Relaxed structures from a DFT study of gaseous WOF2; name: difluorooxotungsten

They can include metastable forms and fragments. An ion may have rearranged or come apart. Learned potentials proposed many of the starting structures.

The neutral form of WOF2 (2 F, 1 O and 1 W atoms, singlet), relaxed in ωB97X-D3(BJ):
4
pbc="F F F"
W -0.02 0.026 0.03
O 0.766 -0.952 -1.071
F 0.111 1.823 -0.34
F -0.857 -0.897 1.381

The cation of WOF2 (2 F, 1 O and 1 W atoms, charge +1, doublet), relaxed in ωB97X-D3(BJ):
4
pbc="F F F"
W 0.243 -0.02 0.101
O 0.131 -0.858 -1.312
F 0.26 1.753 -0.209
F -0.634 -0.876 1.419

The anion of WOF2 (2 F, 1 O and 1 W atoms, charge -1, doublet), relaxed in ωB97X-D3(BJ):
4
pbc="F F F"
W 0.022 -0.05 -0.069
O 0.486 -1.024 -1.39
F 0.22 1.866 -0.083
F -0.728 -0.792 1.541
